Relaxed structures from a DFT study of interstitial H in amorphous In-Ga-Zn oxide (In:Ga:Zn = 1:3:6)

They can include metastable forms and reference structures, such as a clean host or a free molecule. Learned potentials proposed many of the starting structures, and made any amorphous part.

A periodic cell (Ga21In7O84Zn42), relaxed in r2SCAN:
154
Lattice="12.5908 0 0 0 12.5908 0 0 0 12.5908" pbc="T T T"
O 7.604 7.352 0.142
O 2.733 7.447 0.181
Zn 1.466 0.391 0.295
Ga 1.221 6.489 0.507
Zn 0.276 3.581 0.632
O 11.092 4.302 0.602
O 10.637 9.295 0.628
Zn 10.72 7.338 1.002
Ga 11.747 10.712 1.127
O 7.711 0.295 1.22
Ga 9.5 0.791 1.179
Zn 8.939 10.25 1.288
O 1.484 4.879 1.426
Zn 4.677 10.945 1.416
O 10.29 11.778 1.447
Ga 6.468 3.334 1.522
O 8.27 4.063 1.468
O 5.415 9.073 1.523
O 3.868 2.265 1.564
In 7.562 6.123 1.744
O 12.572 7.193 1.673
O 5.745 5.016 1.766
O 2.91 10.198 1.785
In 3.512 8.26 1.924
Zn 2.905 3.753 2.161
O 1.815 0.173 2.267
O 9.504 6.64 2.287
Zn 10.047 3.776 2.355
O 9.899 1.825 2.66
O 0.088 10.306 2.663
Zn 6.747 0.489 2.895
O 5.019 12.145 2.886
Zn 3.655 1.008 2.962
O 8.097 10.149 3.036
Ga 1.781 10.979 2.979
O 6.5 2.392 3.074
O 1.23 3.042 3.172
Zn 0.356 4.85 3.176
O 3.42 6.736 3.238
Zn 12.555 8.415 3.237
Zn 6.527 8.992 3.208
Zn 0.678 1.269 3.307
Zn 4.96 5.618 3.439
O 6.782 7.03 3.538
O 11.125 4.644 3.664
O 3.786 4.014 3.94
Ga 10.219 6.233 3.903
Ga 10.197 1.15 4.322
O 11.152 7.694 4.443
O 1.519 8.446 4.394
O 11.992 1.066 4.608
Ga 8.379 11.04 4.608
O 7.403 0.044 4.7
In 5.432 2.943 4.744
Ga 2.339 6.877 4.743
O 5.392 9.56 4.653
O 2.505 11.166 4.66
O 4.168 1.204 4.909
Zn 2.186 3.568 4.895
O 1.186 5.401 4.933
In 4.631 11.48 4.857
O 10.002 11.953 4.946
O 8.989 5.529 5.108
Ga 7.286 6.213 5.126
O 5.87 5.03 5.216
O 9.378 2.169 5.641
Zn 1.661 9.817 5.818
O 12.308 10.193 5.917
O 7.958 9.988 6.039
Ga 7.871 1.169 6.149
Zn 12.436 2.12 6.164
Zn 9.782 4.062 6.199
Ga 11.349 11.704 6.236
O 1.776 2.365 6.289
O 3.309 6.744 6.263
In 11.307 8.444 6.346
Zn 6.191 8.953 6.285
O 6.583 2.446 6.397
Zn 4.621 5.337 6.671
Zn 0.246 5.516 6.702
O 7.127 7.192 6.652
O 11.659 3.82 6.8
O 4.967 11.829 6.866
In 3.907 1.215 7.054
O 12.169 0.44 7.193
O 4.004 3.54 7.391
O 12.569 7.278 7.404
O 9.645 8.287 7.602
O 2.27 9.244 7.612
Ga 8.817 9.99 7.647
O 8.056 0.234 7.712
O 10.374 10.992 7.727
O 4.917 8.915 7.759
Zn 2.113 3.394 7.876
O 9.183 5.133 7.912
Ga 8.474 6.868 7.891
Ga 3.5 7.692 7.862
Zn 3.628 10.711 7.997
O 2.594 12.449 7.972
Zn 6.386 2.887 8.282
Ga 0.938 0.348 8.429
O 1.012 4.879 8.473
O 4.53 6.168 8.453
In 6.272 12.213 8.629
Zn 12.128 3.489 8.686
O 5.189 1.425 8.762
Zn 0.845 8.346 8.767
O 7.498 10.188 8.905
O 0.972 2.106 9.098
Zn 4.235 4.296 9.28
Zn 8.815 0.941 9.447
O 8.1 2.707 9.352
Zn 5.822 9.268 9.442
Ga 11.053 11.553 9.387
Ga 9.202 4.169 9.47
O 7.729 7.177 9.534
O 6.079 4.415 9.634
O 2.421 7.296 9.553
O 4.871 11.016 9.582
O 0.312 11.604 9.572
O 10.667 0.708 9.741
Zn 5.951 6.465 9.709
Ga 1.758 5.612 10.019
O 10.933 3.79 10.136
O 2.785 4.116 10.477
O 0.136 8.933 10.452
O 10.195 10.371 10.47
Zn 8.345 10.603 10.618
O 7.511 12.489 10.572
Zn 1.969 2.363 10.793
O 5.255 8.082 10.863
Zn 6.926 3.396 10.991
Ga 0.937 10.49 10.966
Zn 3.822 11.768 10.969
O 8.515 4.72 11.121
Zn 3.282 8.326 11.094
O 2.706 10.185 11.085
Zn 11.368 1.747 11.175
Zn 8.539 6.725 11.222
Zn 10.969 8.783 11.211
Zn 11.34 5.286 11.424
O 0.628 5.784 11.466
O 2.901 0.828 11.567
O 10.434 6.969 11.621
O 0.459 2.031 12.147
O 9.774 1.767 12.275
Ga 6.942 12.186 12.3
Zn 6.318 8.701 12.412
O 7.553 10.355 12.397
Zn 4.5 1.512 12.536
O 6.182 2.527 12.466
Zn 9.354 3.615 12.465
O 0.324 11.415 12.465
O 5.121 12.136 12.517

A periodic cell (Ga21HIn7O84Zn42, charge +1), relaxed in r2SCAN:
155
Lattice="12.5908 0 0 0 12.5908 0 0 0 12.5908" pbc="T T T"
O 7.624 7.327 0.127
O 2.706 7.502 0.134
Zn 1.496 0.418 0.292
Ga 1.231 6.487 0.424
O 11.147 4.262 0.647
O 10.684 9.254 0.655
Zn 0.294 3.412 0.924
Zn 10.711 7.287 1.013
Ga 11.753 10.72 1.088
O 7.71 0.293 1.234
Ga 9.497 0.787 1.176
O 1.577 4.924 1.324
Zn 8.959 10.218 1.301
Zn 4.686 10.936 1.407
O 10.289 11.767 1.418
O 3.721 2.194 1.503
Ga 6.501 3.34 1.532
O 8.287 4.073 1.512
O 5.44 9.069 1.499
In 7.561 6.127 1.75
O 5.736 5.009 1.75
O 12.589 7.045 1.757
In 3.551 8.245 1.849
O 2.92 10.187 1.802
Zn 2.933 3.788 2.044
O 1.771 0.182 2.307
O 9.477 6.71 2.331
Zn 10.077 3.786 2.405
O 0.087 10.294 2.636
O 9.904 1.828 2.656
Zn 6.722 0.485 2.889
Zn 3.639 0.996 2.949
O 0.984 3.097 2.898
Ga 1.765 11.005 2.943
O 4.995 12.13 2.884
Zn 0.291 5.179 2.973
O 8.095 10.131 3.038
O 6.405 2.378 3.07
Zn 12.453 8.448 3.182
Zn 6.534 8.963 3.198
Zn 0.59 1.312 3.285
O 3.449 6.803 3.26
Zn 4.936 5.598 3.412
O 6.754 7.004 3.54
O 11.14 4.731 3.662
O 3.698 3.989 3.871
Ga 10.186 6.28 3.948
Ga 10.157 1.151 4.319
O 1.442 8.401 4.416
O 11.148 7.75 4.468
H 1.986 9.209 4.549
O 11.953 1.018 4.623
O 2.524 10.927 4.64
Ga 8.328 11.021 4.616
O 7.323 0.011 4.709
In 5.332 2.923 4.749
Zn 1.988 3.632 4.681
O 5.413 9.529 4.655
O 1.121 5.474 4.832
Ga 2.373 6.846 4.752
In 4.665 11.441 4.849
O 4.117 1.138 4.901
O 9.932 11.964 4.959
O 8.96 5.519 5.116
Ga 7.248 6.178 5.125
O 5.813 5.002 5.191
O 9.322 2.176 5.623
O 12.357 10.347 5.975
Ga 7.822 1.16 6.136
Zn 12.363 2.159 6.138
O 1.685 2.45 6.116
O 7.941 9.977 6.059
Zn 9.745 4.06 6.217
O 3.291 6.72 6.284
Zn 6.206 8.907 6.282
Ga 11.256 11.784 6.266
O 6.492 2.392 6.397
In 11.413 8.531 6.357
Zn 1.643 10.655 6.377
Zn 4.617 5.304 6.685
Zn 0.209 5.53 6.666
O 7.124 7.15 6.659
O 11.627 3.853 6.8
O 4.955 11.783 6.881
In 3.897 1.143 7.032
O 12.057 0.528 7.231
O 4 3.481 7.367
O 0.022 7.294 7.394
O 2.362 12.274 7.549
O 9.684 8.265 7.554
Ga 8.832 9.945 7.648
O 8.051 0.249 7.71
Zn 2.102 3.397 7.731
O 2.293 9.295 7.69
O 4.949 8.863 7.778
O 10.365 10.982 7.754
O 9.183 5.106 7.925
Ga 8.506 6.85 7.873
Ga 3.501 7.673 7.875
Zn 3.76 10.61 8.052
Zn 6.344 2.829 8.295
Ga 0.884 0.366 8.396
O 1.032 4.869 8.418
O 4.529 6.125 8.45
In 6.305 12.192 8.649
Zn 12.157 3.499 8.679
O 5.116 1.353 8.762
Zn 0.864 8.346 8.787
O 7.533 10.17 8.92
O 1.066 2.099 9.035
O 8.088 2.684 9.342
Zn 4.203 4.251 9.276
Zn 8.844 0.936 9.448
Ga 11.063 11.522 9.423
Ga 9.216 4.131 9.477
O 7.744 7.153 9.519
O 2.443 7.289 9.526
Zn 5.901 9.21 9.451
O 0.337 11.597 9.541
O 6.051 4.354 9.636
O 4.918 10.986 9.608
Zn 5.974 6.405 9.685
O 10.678 0.669 9.802
Ga 1.759 5.606 9.974
O 10.955 3.748 10.133
O 2.769 4.13 10.492
O 0.156 8.943 10.462
O 10.227 10.322 10.499
Zn 8.384 10.595 10.634
O 7.53 12.475 10.576
Zn 1.958 2.386 10.809
O 5.278 8.047 10.856
Zn 6.94 3.377 10.999
Zn 3.314 8.333 11.047
Ga 0.965 10.498 10.96
Zn 3.857 11.756 10.993
O 8.529 4.685 11.129
O 2.732 10.188 11.065
Zn 11.374 1.756 11.214
Zn 8.563 6.694 11.208
Zn 11.001 8.72 11.223
O 0.602 5.892 11.375
O 2.914 0.82 11.529
Zn 11.39 5.21 11.472
O 10.454 6.912 11.652
O 0.472 2.034 12.165
O 9.759 1.777 12.282
Ga 6.963 12.17 12.308
Zn 6.352 8.685 12.391
O 7.58 10.343 12.405
Zn 4.511 1.514 12.513
O 6.185 2.528 12.486
Zn 9.38 3.63 12.509
O 0.357 11.424 12.46
O 5.14 12.133 12.523

A periodic cell (Ga21HIn7O84Zn42, charge +1), relaxed in HSE06:
155
Lattice="12.5908 0 0 0 12.5908 0 0 0 12.5908" pbc="T T T"
O 7.6 7.289 0.124
O 2.706 7.504 0.145
Zn 1.501 0.421 0.289
Ga 1.235 6.485 0.426
O 11.151 4.259 0.64
O 10.693 9.259 0.657
Zn 0.304 3.423 0.905
Zn 10.715 7.291 1.011
Ga 11.756 10.722 1.086
O 7.708 0.277 1.233
Ga 9.489 0.783 1.187
O 1.583 4.925 1.317
Zn 8.966 10.229 1.308
Zn 4.693 10.931 1.428
O 10.297 11.772 1.409
O 3.686 2.175 1.499
Ga 6.51 3.349 1.533
O 8.291 4.076 1.522
O 5.44 9.063 1.507
O 5.749 5.012 1.759
In 7.568 6.123 1.757
O 0.003 7.046 1.751
In 3.559 8.243 1.844
O 2.929 10.175 1.822
Zn 2.938 3.785 2.049
O 1.764 0.174 2.314
O 9.474 6.718 2.327
Zn 10.086 3.769 2.408
O 0.089 10.292 2.63
O 9.883 1.815 2.67
Zn 6.723 0.488 2.897
O 0.99 3.108 2.894
Ga 1.761 11.001 2.936
O 4.995 12.123 2.91
Zn 3.643 0.991 2.956
Zn 0.297 5.177 2.976
O 6.377 2.377 3.057
O 8.108 10.127 3.051
Zn 12.454 8.447 3.184
Zn 6.545 8.957 3.207
Zn 0.591 1.325 3.276
O 3.467 6.825 3.267
Zn 4.944 5.607 3.415
O 6.774 6.997 3.542
O 11.138 4.745 3.648
O 3.71 3.992 3.871
Ga 10.18 6.282 3.938
Ga 10.155 1.142 4.33
O 1.452 8.404 4.405
O 11.141 7.748 4.467
H 1.988 9.213 4.53
O 11.947 1.047 4.605
O 2.509 10.914 4.639
Ga 8.343 11.023 4.621
O 7.375 0.029 4.697
In 5.337 2.93 4.744
Zn 1.996 3.642 4.678
Ga 2.382 6.855 4.749
O 5.422 9.531 4.659
O 1.135 5.485 4.828
In 4.634 11.413 4.847
O 4.121 1.153 4.908
O 9.955 11.952 4.962
O 8.964 5.518 5.109
Ga 7.253 6.17 5.127
O 5.814 5.005 5.193
O 9.329 2.169 5.633
O 12.331 10.322 6.017
Ga 7.822 1.171 6.135
Zn 12.365 2.155 6.133
O 1.682 2.46 6.109
O 7.948 9.991 6.065
Zn 9.747 4.061 6.219
O 3.286 6.725 6.284
Zn 6.216 8.909 6.285
Ga 11.24 11.765 6.292
O 6.505 2.412 6.378
In 11.396 8.505 6.352
Zn 1.624 10.641 6.378
O 7.144 7.153 6.65
Zn 4.598 5.298 6.682
Zn 0.217 5.526 6.669
O 11.629 3.853 6.801
O 4.947 11.778 6.859
In 3.9 1.13 7.016
O 12.064 0.514 7.218
O 3.99 3.481 7.374
O 0.003 7.291 7.394
O 9.68 8.27 7.549
O 2.358 12.278 7.539
O 8.025 0.263 7.71
Zn 2.094 3.382 7.736
O 2.299 9.291 7.687
Ga 8.828 9.945 7.656
O 4.948 8.863 7.774
O 10.341 11.001 7.779
O 9.183 5.109 7.929
Ga 8.508 6.85 7.876
Ga 3.506 7.673 7.872
Zn 3.759 10.611 8.041
Zn 6.342 2.829 8.283
Ga 0.883 0.363 8.388
O 1.033 4.866 8.421
O 4.532 6.133 8.445
In 6.297 12.194 8.64
O 5.117 1.345 8.723
Zn 12.153 3.507 8.679
Zn 0.869 8.337 8.779
O 7.53 10.17 8.923
O 1.06 2.091 9.029
O 8.085 2.69 9.34
Zn 4.202 4.264 9.268
Zn 8.829 0.938 9.447
Zn 5.885 9.228 9.447
Ga 11.06 11.531 9.438
Ga 9.21 4.132 9.478
O 7.75 7.14 9.518
O 2.443 7.28 9.522
O 0.331 11.611 9.547
O 6.045 4.354 9.632
O 4.912 11.005 9.594
Zn 5.973 6.409 9.685
O 10.665 0.673 9.807
Ga 1.757 5.602 9.974
O 10.949 3.762 10.128
O 0.155 8.958 10.447
O 2.764 4.127 10.479
O 10.226 10.331 10.505
Zn 8.383 10.6 10.631
O 7.518 12.469 10.579
Zn 1.958 2.376 10.8
O 5.277 8.062 10.854
Zn 6.932 3.387 10.996
Zn 3.309 8.326 11.048
Ga 0.965 10.503 10.955
Zn 3.861 11.746 11.006
O 8.531 4.675 11.13
O 2.728 10.187 11.06
Zn 11.362 1.755 11.224
Zn 8.565 6.683 11.212
Zn 11.009 8.729 11.224
O 0.61 5.895 11.377
O 2.924 0.819 11.527
Zn 11.393 5.221 11.466
O 10.454 6.92 11.65
O 0.474 2.031 12.161
O 9.761 1.778 12.304
Ga 6.963 12.154 12.31
Zn 6.356 8.671 12.402
O 7.583 10.336 12.405
Zn 4.517 1.511 12.528
O 6.18 2.546 12.492
Zn 9.383 3.633 12.517
O 0.365 11.415 12.462
O 5.145 12.123 12.533

A periodic cell (Ga21HIn7O84Zn42, charge +1), relaxed in r2SCAN:
155
Lattice="12.5908 0 0 0 12.5908 0 0 0 12.5908" pbc="T T T"
O 7.569 7.301 0.139
O 2.692 7.568 0.159
Zn 1.464 0.398 0.262
Ga 1.246 6.509 0.395
O 11.151 4.253 0.648
O 10.666 9.253 0.642
Zn 0.306 3.415 0.915
Zn 10.709 7.304 1.025
Ga 11.742 10.71 1.09
Ga 9.482 0.772 1.188
O 7.69 0.282 1.264
O 1.59 4.942 1.29
Zn 8.953 10.196 1.33
O 10.271 11.752 1.423
O 3.853 2.252 1.521
O 8.267 4.029 1.52
O 5.411 9.091 1.538
Zn 4.702 10.971 1.462
Ga 6.468 3.295 1.552
In 7.543 6.082 1.747
O 12.588 7.051 1.74
O 5.721 4.97 1.773
O 2.925 10.262 1.823
In 3.483 8.309 1.917
Zn 2.96 3.817 2.007
O 1.74 0.187 2.277
O 9.459 6.672 2.306
Zn 10.065 3.743 2.409
O 0.07 10.294 2.634
O 9.842 1.802 2.682
Zn 3.57 0.94 2.834
O 1 3.088 2.827
Zn 6.73 0.47 2.93
Zn 0.247 5.278 2.894
Ga 1.739 10.989 2.995
O 4.961 12.168 3.003
O 6.399 2.362 3.124
O 8.091 10.097 3.07
Zn 0.545 1.323 3.248
O 3.436 6.797 3.244
Zn 6.521 8.934 3.213
Zn 12.505 8.441 3.26
Zn 4.931 5.634 3.417
O 11.146 4.701 3.634
O 6.737 6.967 3.552
O 3.678 4.038 3.862
Ga 10.166 6.231 3.921
O 1.528 8.519 4.345
Ga 10.104 1.137 4.353
O 11.107 7.703 4.443
O 11.908 1.068 4.586
Zn 1.885 3.794 4.563
Ga 8.364 10.995 4.639
In 5.285 2.971 4.734
Ga 2.336 6.95 4.724
O 5.379 9.467 4.675
O 2.459 11.195 4.683
O 7.373 12.583 4.712
O 1.06 5.566 4.778
In 4.563 11.336 4.899
O 3.821 1.315 4.975
O 9.961 11.943 4.987
O 8.95 5.478 5.107
Ga 7.248 6.157 5.141
O 5.812 4.98 5.243
H 2.916 1.675 5.254
O 9.245 2.177 5.646
Zn 1.62 9.828 5.833
O 1.685 2.506 5.941
O 12.275 10.186 5.891
Zn 12.377 2.131 6.123
O 7.951 9.969 6.092
Ga 7.784 1.113 6.164
Zn 9.755 4.049 6.233
Ga 11.342 11.705 6.243
O 3.242 6.695 6.273
Zn 6.221 8.902 6.307
O 6.311 2.222 6.43
In 11.285 8.44 6.352
Zn 0.232 5.532 6.641
Zn 4.567 5.292 6.693
O 7.125 7.14 6.665
O 11.636 3.828 6.79
O 5.059 11.835 6.849
O 12.234 0.434 7.148
In 4.225 1.189 7.278
O 3.996 3.416 7.431
O 0.003 7.292 7.372
O 9.646 8.265 7.628
O 2.294 9.271 7.593
O 8.085 0.238 7.741
Zn 2.081 3.316 7.659
Ga 8.844 9.975 7.686
O 4.928 8.89 7.765
O 10.394 10.99 7.751
O 9.191 5.119 7.935
Ga 8.473 6.846 7.912
Ga 3.502 7.674 7.852
O 2.688 12.508 7.943
Zn 3.659 10.709 8.013
Zn 6.486 2.86 8.334
Ga 0.998 0.342 8.392
O 1.077 4.855 8.361
O 4.52 6.116 8.445
Zn 12.173 3.511 8.672
Zn 0.858 8.355 8.746
In 6.402 12.131 8.754
O 5.382 1.381 9.005
O 1.042 2.119 8.998
O 7.547 10.153 8.973
Zn 4.231 4.231 9.303
O 8.176 2.704 9.352
Zn 5.851 9.22 9.448
Ga 11.102 11.536 9.408
Zn 8.881 0.94 9.483
Ga 9.268 4.168 9.503
O 2.441 7.306 9.504
O 0.37 11.594 9.526
O 6.085 4.374 9.637
O 7.722 7.147 9.552
O 4.899 10.989 9.585
Zn 5.944 6.423 9.709
O 10.727 0.692 9.767
Ga 1.771 5.607 9.93
O 10.995 3.776 10.145
O 0.17 8.935 10.437
O 2.773 4.136 10.488
O 10.267 10.333 10.488
O 7.613 12.443 10.633
Zn 8.43 10.549 10.698
Zn 1.944 2.39 10.775
O 5.258 8.05 10.863
Ga 0.964 10.493 10.947
Zn 6.962 3.395 11.015
Zn 3.851 11.774 10.975
O 8.55 4.692 11.15
Zn 3.295 8.342 11.051
O 2.732 10.202 11.058
Zn 11.382 1.761 11.211
Zn 8.557 6.703 11.237
Zn 11.021 8.715 11.21
O 0.62 5.913 11.342
O 2.915 0.838 11.536
Zn 11.411 5.227 11.495
O 10.452 6.92 11.656
O 0.479 2.038 12.147
O 9.769 1.759 12.291
Ga 6.962 12.147 12.335
Zn 6.305 8.673 12.427
O 7.567 10.317 12.438
O 0.329 11.413 12.44
Zn 4.517 1.533 12.473
O 6.205 2.515 12.48
Zn 9.384 3.614 12.523
O 5.138 12.132 12.545

A periodic cell (Ga21HIn7O84Zn42, charge +1), relaxed in HSE06:
155
Lattice="12.5908 0 0 0 12.5908 0 0 0 12.5908" pbc="T T T"
O 7.545 7.262 0.131
O 2.694 7.565 0.163
Zn 1.471 0.4 0.264
Ga 1.25 6.505 0.397
O 11.156 4.253 0.641
O 10.68 9.256 0.644
Zn 0.316 3.424 0.897
Zn 10.712 7.306 1.022
Ga 11.75 10.71 1.09
Ga 9.476 0.768 1.198
O 7.691 0.264 1.264
O 1.6 4.942 1.281
Zn 8.966 10.206 1.335
O 10.283 11.756 1.413
O 3.805 2.221 1.525
O 8.274 4.036 1.528
O 5.419 9.089 1.539
Zn 4.708 10.971 1.482
Ga 6.484 3.308 1.555
O 0.003 7.048 1.736
O 5.734 4.974 1.78
In 7.55 6.08 1.751
O 2.938 10.246 1.849
In 3.504 8.304 1.896
Zn 2.966 3.813 2.007
O 1.73 0.175 2.291
O 9.453 6.684 2.301
Zn 10.075 3.726 2.413
O 0.074 10.289 2.63
O 9.823 1.791 2.694
O 0.997 3.1 2.821
Zn 6.727 0.476 2.935
Zn 3.56 0.932 2.864
Zn 0.248 5.277 2.893
Ga 1.738 10.981 2.995
O 4.96 12.164 3.03
O 6.372 2.363 3.112
O 8.111 10.09 3.081
Zn 0.543 1.334 3.241
Zn 6.539 8.927 3.215
O 3.452 6.832 3.252
Zn 12.501 8.436 3.262
Zn 4.936 5.648 3.417
O 11.14 4.717 3.621
O 6.754 6.957 3.552
O 3.688 4.05 3.857
Ga 10.155 6.235 3.911
Ga 10.098 1.132 4.365
O 11.088 7.705 4.443
O 1.503 8.506 4.367
O 11.897 1.107 4.571
Zn 1.891 3.802 4.552
Ga 8.385 10.995 4.641
O 7.428 0.007 4.694
In 5.287 2.982 4.725
Ga 2.34 6.954 4.722
O 5.398 9.46 4.675
O 2.461 11.173 4.681
O 1.07 5.571 4.774
In 4.549 11.294 4.895
O 3.806 1.355 4.984
O 9.986 11.935 4.989
O 8.95 5.473 5.098
Ga 7.251 6.147 5.141
O 5.812 4.981 5.246
H 2.909 1.723 5.265
O 9.244 2.174 5.654
Zn 1.596 9.821 5.838
O 1.683 2.526 5.936
O 12.253 10.167 5.937
Zn 12.381 2.13 6.119
O 7.962 9.983 6.095
Ga 7.778 1.121 6.159
Zn 9.757 4.048 6.236
O 3.24 6.698 6.272
In 11.277 8.413 6.347
Zn 6.235 8.9 6.31
Ga 11.33 11.69 6.271
O 6.308 2.229 6.409
Zn 0.238 5.527 6.643
Zn 4.551 5.286 6.691
O 7.146 7.139 6.655
O 11.637 3.827 6.794
O 5.045 11.837 6.82
O 12.242 0.424 7.135
In 4.227 1.183 7.257
O 3.99 3.409 7.436
O 12.572 7.283 7.378
O 9.643 8.269 7.617
O 2.301 9.268 7.591
O 8.06 0.25 7.737
Zn 2.077 3.305 7.665
Ga 8.845 9.975 7.689
Ga 3.508 7.675 7.847
O 4.93 8.886 7.758
O 10.374 11.011 7.774
O 9.188 5.12 7.939
Ga 8.477 6.846 7.913
O 2.683 12.524 7.927
Zn 3.652 10.72 8.005
Zn 6.479 2.854 8.33
Ga 0.996 0.342 8.385
O 1.08 4.852 8.365
O 4.523 6.12 8.44
Zn 12.171 3.519 8.675
Zn 0.864 8.347 8.738
In 6.397 12.135 8.751
O 5.378 1.37 8.973
O 1.035 2.115 8.995
O 7.546 10.158 8.97
O 8.17 2.708 9.346
Zn 4.227 4.239 9.295
Zn 5.836 9.237 9.439
Ga 11.101 11.541 9.423
Zn 8.87 0.942 9.473
Ga 9.26 4.166 9.502
O 7.727 7.133 9.549
O 2.444 7.297 9.498
O 0.366 11.61 9.533
O 6.075 4.37 9.636
O 4.895 11.005 9.569
Zn 5.943 6.424 9.708
O 10.713 0.689 9.778
Ga 1.77 5.603 9.93
O 10.987 3.79 10.138
O 0.171 8.95 10.422
O 2.768 4.134 10.479
O 10.267 10.336 10.492
O 7.601 12.44 10.633
Zn 8.43 10.558 10.69
Zn 1.946 2.379 10.77
O 5.26 8.065 10.857
Ga 0.967 10.498 10.942
Zn 6.951 3.404 11.015
Zn 3.292 8.337 11.047
Zn 3.856 11.768 10.983
O 8.549 4.679 11.15
O 2.731 10.201 11.053
Zn 11.372 1.755 11.224
Zn 8.557 6.689 11.239
Zn 11.032 8.721 11.211
O 0.627 5.916 11.344
O 2.924 0.836 11.538
Zn 11.414 5.237 11.487
O 10.45 6.926 11.653
O 0.48 2.032 12.145
O 9.772 1.761 12.315
Ga 6.966 12.131 12.337
Zn 6.315 8.662 12.43
O 7.578 10.311 12.435
O 0.341 11.404 12.444
Zn 4.522 1.523 12.498
O 6.199 2.533 12.492
Zn 9.391 3.619 12.53
O 5.145 12.12 12.553

A periodic cell (Ga21HIn7O84Zn42, charge -1), relaxed in r2SCAN:
155
Lattice="12.5908 0 0 0 12.5908 0 0 0 12.5908" pbc="T T T"
Zn 4.442 1.506 0.002
O 2.731 7.329 0.195
O 7.663 7.394 0.186
Zn 1.315 0.46 0.282
O 11.025 4.249 0.475
Ga 1.234 6.304 0.572
O 10.631 9.249 0.649
Zn 12.558 3.124 0.932
Zn 10.764 7.287 0.979
Ga 9.425 0.712 1.071
Ga 11.731 10.691 1.127
O 7.651 0.279 1.222
Zn 8.922 10.186 1.263
O 8.186 4.038 1.412
O 10.243 11.739 1.41
Ga 6.234 3.289 1.543
O 1.429 4.697 1.493
O 5.386 9.081 1.534
Zn 4.619 10.969 1.46
O 0.018 7.207 1.629
O 4.208 2.424 1.684
In 7.546 6.075 1.716
O 5.696 5.053 1.772
O 2.872 10.189 1.805
In 3.466 8.252 1.897
O 1.868 0.234 2.229
Zn 3.014 3.826 2.239
Zn 10.01 4.21 2.19
O 9.599 6.377 2.243
H 10.918 1.924 2.337
O 9.947 1.786 2.603
O 0.087 10.333 2.664
Zn 0.428 1.584 2.752
Zn 6.682 0.533 2.911
O 4.957 12.222 2.885
Zn 3.503 1.148 3.042
O 8.126 10.117 3.033
Ga 1.762 11.09 2.957
O 6.663 2.445 3.12
O 3.452 6.755 3.249
Zn 0.029 8.416 3.176
Zn 6.519 9.002 3.197
Zn 0.475 4.477 3.309
O 1.687 2.86 3.456
Zn 5.053 5.717 3.504
O 6.867 7.041 3.529
O 11.194 4.585 3.673
Ga 10.35 6.217 3.926
O 3.947 4.131 4.032
Ga 10.269 1.152 4.389
O 12.062 1.227 4.401
O 11.133 7.774 4.368
O 1.474 8.369 4.448
Ga 8.421 11.041 4.583
O 2.505 11.15 4.65
O 7.462 0.049 4.672
Ga 2.354 6.823 4.746
O 5.426 9.599 4.655
In 5.55 2.981 4.761
In 4.614 11.508 4.834
O 4.234 1.264 4.932
O 10.069 11.947 4.945
O 1.269 5.309 4.99
Zn 2.463 3.554 5.101
O 9.108 5.579 5.143
Ga 7.404 6.266 5.139
O 6.024 5.068 5.269
O 9.38 2.167 5.628
Zn 1.679 9.794 5.792
Zn 0.053 2.079 6
O 8.004 10.001 6.023
O 12.329 10.156 5.962
Ga 7.885 1.153 6.152
Zn 9.86 4.046 6.183
O 3.378 6.767 6.242
In 11.334 8.398 6.315
Zn 6.215 8.998 6.291
Ga 11.362 11.65 6.282
O 1.929 2.313 6.437
O 6.641 2.455 6.425
O 11.736 3.747 6.73
Zn 4.72 5.392 6.664
Zn 0.286 5.462 6.709
O 7.194 7.253 6.656
O 4.96 11.823 6.85
In 3.873 1.205 7.048
O 12.239 0.438 7.079
O 4.069 3.63 7.397
O 12.576 7.23 7.387
O 9.691 8.293 7.609
O 2.275 9.224 7.599
Ga 8.827 9.98 7.647
O 8.042 0.198 7.703
Ga 3.521 7.712 7.846
O 4.928 8.956 7.756
O 10.374 10.992 7.758
O 9.203 5.131 7.895
Ga 8.519 6.876 7.909
Zn 2.187 3.404 8.002
Zn 3.624 10.705 7.994
O 2.597 12.409 8.001
Zn 6.333 2.912 8.281
Ga 0.934 0.341 8.402
O 4.601 6.245 8.447
O 0.996 4.861 8.491
Zn 12.126 3.417 8.621
In 6.242 12.219 8.617
O 5.16 1.429 8.738
Zn 0.849 8.322 8.739
O 7.492 10.171 8.893
O 0.975 2.084 9.076
O 8.063 2.7 9.343
Zn 4.259 4.415 9.276
Zn 8.771 0.932 9.44
Ga 9.18 4.155 9.446
Ga 11.038 11.536 9.427
O 2.428 7.283 9.542
Zn 5.793 9.291 9.464
O 6.099 4.46 9.641
O 7.785 7.192 9.555
O 4.854 11.034 9.604
O 0.296 11.612 9.565
O 10.628 0.699 9.659
Zn 6.002 6.506 9.73
Ga 1.734 5.615 10.026
O 10.916 3.755 10.062
O 2.796 4.119 10.421
O 0.108 8.946 10.392
O 10.178 10.368 10.52
Zn 8.32 10.591 10.61
O 7.476 12.471 10.569
Zn 1.946 2.389 10.794
O 5.257 8.086 10.886
Ga 0.928 10.48 10.95
Zn 6.896 3.396 10.989
Zn 3.773 11.771 10.994
Zn 11.314 1.792 11.06
O 8.503 4.716 11.094
Zn 3.252 8.273 11.125
O 2.694 10.15 11.089
Zn 10.97 8.752 11.204
Zn 8.568 6.708 11.253
Zn 11.381 5.22 11.392
O 0.631 5.794 11.466
O 2.879 0.85 11.619
O 10.465 6.935 11.603
O 0.399 2.033 11.945
O 9.707 1.703 12.191
Ga 6.885 12.168 12.293
O 6.15 2.503 12.435
Zn 9.248 3.532 12.432
Zn 6.31 8.693 12.441
O 7.529 10.349 12.391
O 0.29 11.386 12.448
O 5.075 12.12 12.532
